Relaxed structures from a DFT study of C on Al's site in Al2O3 (R-3c)

They can include metastable forms and reference structures, such as a clean host or a free molecule. Learned potentials proposed many of the starting structures, and made any amorphous part.

A periodic cell (Al75CO114, charge -1), relaxed in r2SCAN:
190
Lattice="4.7594 10.9914 -4.332 7.1392 -9.6175 -4.332 -11.8986 -1.3739 -4.332" pbc="T T T"
O -0.74 -1.485 -11.922
O 1.652 0.114 -11.945
O -0.935 1.375 -11.919
Al 0.016 -0.011 -11.083
Al 0.02 -2.74 -10.585
Al -2.38 1.368 -10.59
Al 2.376 1.351 -10.585
O 0.912 -4.162 -9.804
O 3.106 -2.872 -9.775
O 0.719 -1.254 -9.775
O 5.528 -1.251 -9.804
O 3.313 0.004 -9.775
O 0.699 1.291 -9.804
O -1.659 2.862 -9.751
O -1.647 5.385 -9.755
O -1.653 -5.386 -9.742
O -3.84 -4.116 -9.741
O -1.644 -2.862 -9.741
O -4.028 -1.27 -9.744
O -1.472 -0.003 -9.746
O -4.038 1.255 -9.747
O 5.492 1.276 -9.746
O 3.102 2.854 -9.741
O -3.843 4.113 -9.744
O 0.921 4.123 -9.742
Al -4.764 -5.482 -8.903
Al 0.007 -5.494 -8.911
Al -2.37 -1.381 -8.902
Al 7.133 -1.369 -8.911
Al -4.77 2.74 -8.904
Al -0.002 2.74 -8.911
Al 4.748 2.742 -8.902
Al -2.382 6.87 -8.905
Al 2.379 -1.374 -8.726
Al 2.379 -4.12 -8.455
Al 0.001 -0.001 -8.455
Al 4.758 -0.001 -8.455
Al -4.76 8.243 -8.518
Al -4.76 -8.237 -8.408
Al -2.361 -4.124 -8.41
Al -4.737 0 -8.418
Al 9.515 0.002 -8.42
Al -2.38 4.118 -8.42
Al 2.368 4.106 -8.41
O 1.619 -2.715 -7.706
O 3.921 -1.362 -7.706
O 1.598 -0.045 -7.706
O -0.916 -9.608 -7.59
O -3.105 -8.343 -7.585
O -0.729 -6.761 -7.581
O -5.495 -6.748 -7.582
O -3.293 -5.499 -7.576
O 1.455 -5.509 -7.593
O -5.455 -4.23 -7.569
O -0.718 -4.233 -7.571
O -3.082 -2.638 -7.568
O 6.404 -2.627 -7.571
O -5.636 -1.356 -7.565
O 8.599 -1.373 -7.581
O -3.087 -0.114 -7.578
O 6.422 -0.107 -7.593
O -5.486 1.476 -7.579
O -0.739 1.493 -7.593
O 8.783 1.488 -7.582
O -3.301 2.74 -7.582
O 1.452 2.737 -7.571
O 6.204 2.73 -7.578
O -5.483 3.998 -7.587
O -0.732 4.012 -7.581
O 4.016 3.987 -7.568
O 8.78 4.012 -7.579
O -7.881 5.605 -7.585
O -3.104 5.597 -7.59
O 1.643 5.6 -7.576
O -5.685 6.869 -7.613
O -0.914 6.86 -7.585
O -3.107 8.129 -7.613
O 4.01 -4.204 -7.549
O -0.887 -1.371 -7.549
O 4.015 1.453 -7.549
Al 0.14 -2.73 -6.775
Al 4.673 -2.636 -6.775
Al 2.325 1.243 -6.775
Al -4.759 5.515 -6.751
Al -2.397 9.608 -6.751
Al -7.148 -6.868 -6.736
Al -2.374 -6.877 -6.735
Al 2.372 -6.861 -6.741
Al -4.73 -2.734 -6.722
Al 9.522 -2.739 -6.735
Al -7.137 1.366 -6.736
Al -2.368 1.376 -6.741
Al 7.135 1.362 -6.741
Al -0.01 5.494 -6.735
Al 4.757 5.463 -6.722
Al 2.375 -9.615 -6.258
Al -4.748 -5.494 -6.25
Al -0.002 -5.485 -6.267
Al 4.738 -5.452 -6.254
Al -2.332 -1.378 -6.254
Al 7.13 -1.381 -6.267
Al 0.009 2.743 -6.267
Al 4.732 2.707 -6.254
Al -9.527 2.757 -6.25
Al -4.755 2.75 -6.258
Al -2.398 6.883 -6.253
Al 2.375 6.858 -6.25
Al -7.133 -1.389 -6.206
Al 7.123 6.871 -6.206
O 3.106 -8.122 -5.415
O 0.914 -6.869 -5.412
O 5.661 -6.839 -5.408
O -1.645 -5.608 -5.409
O 3.093 -5.583 -5.408
O 7.853 -5.584 -5.414
O -8.776 -4.021 -5.43
O -4.003 -4.009 -5.414
O 0.736 -4.005 -5.408
O 5.424 -3.962 -5.39
O -6.176 -2.746 -5.388
O -1.384 -2.717 -5.39
O -8.789 -1.468 -5.43
O -3.994 -1.484 -5.408
O 5.479 -1.482 -5.408
O -6.401 0.111 -5.412
O -1.622 0.112 -5.408
O 5.667 1.348 -5.408
O -8.6 1.376 -5.423
O -3.828 1.371 -5.415
O 0.923 1.364 -5.408
O -6.409 2.628 -5.419
O -1.646 2.643 -5.412
O 3.098 2.557 -5.39
O -4.022 4.222 -5.414
O 0.725 4.228 -5.409
O 5.471 4.2 -5.408
O -1.46 5.503 -5.409
O 3.289 5.471 -5.414
O 5.469 6.721 -5.388
O 0.73 6.757 -5.41
O 3.107 8.351 -5.423
O 0.928 9.623 -5.419
O 3.15 -2.565 -5.301
O 0.963 -1.447 -5.301
O 3.025 -0.111 -5.301
C 2.379 -1.374 -4.817
Al 4.758 -8.231 -4.572
Al -2.366 -4.126 -4.571
Al -9.519 -0.002 -4.573
Al -4.748 -0.006 -4.572
Al -2.379 4.134 -4.57
Al 2.369 4.111 -4.571
Al 4.76 8.245 -4.573
Al 2.342 -4.15 -4.52
Al -0.006 0.046 -4.52
Al 4.802 -0.019 -4.52
Al 2.369 -6.89 -4.086
Al -4.754 -2.751 -4.076
Al -0.028 -2.784 -4.053
Al 4.804 -2.754 -4.053
Al -7.136 1.375 -4.088
Al -2.392 1.393 -4.086
Al 2.362 1.415 -4.053
Al -0.008 5.513 -4.078
Al 4.753 5.492 -4.076
O 3.824 -4.116 -3.25
O -5.481 -1.252 -3.255
O -0.718 -1.255 -3.25
O 4.031 1.248 -3.25
O -5.482 1.267 -3.25
O 1.643 -5.433 -3.233
O -0.937 -4.153 -3.237
O 1.558 -2.989 -3.158
O -3.097 -2.859 -3.25
O 4.189 -1.278 -3.158
O -3.296 0.007 -3.247
O 1.391 0.145 -3.158
O -0.768 1.293 -3.233
O -3.118 2.879 -3.246
O 1.631 2.887 -3.237
O -0.935 4.145 -3.236
O 3.831 4.111 -3.25
O 1.648 5.393 -3.244
Al 2.379 -1.374 -2.714
Al -2.374 -1.368 -2.404
Al -0.028 2.766 -2.39
Al 0.009 0.012 -1.874
O 0.905 -1.382 -1.098
O -1.656 -0.103 -1.08
O 0.706 1.52 -1.056
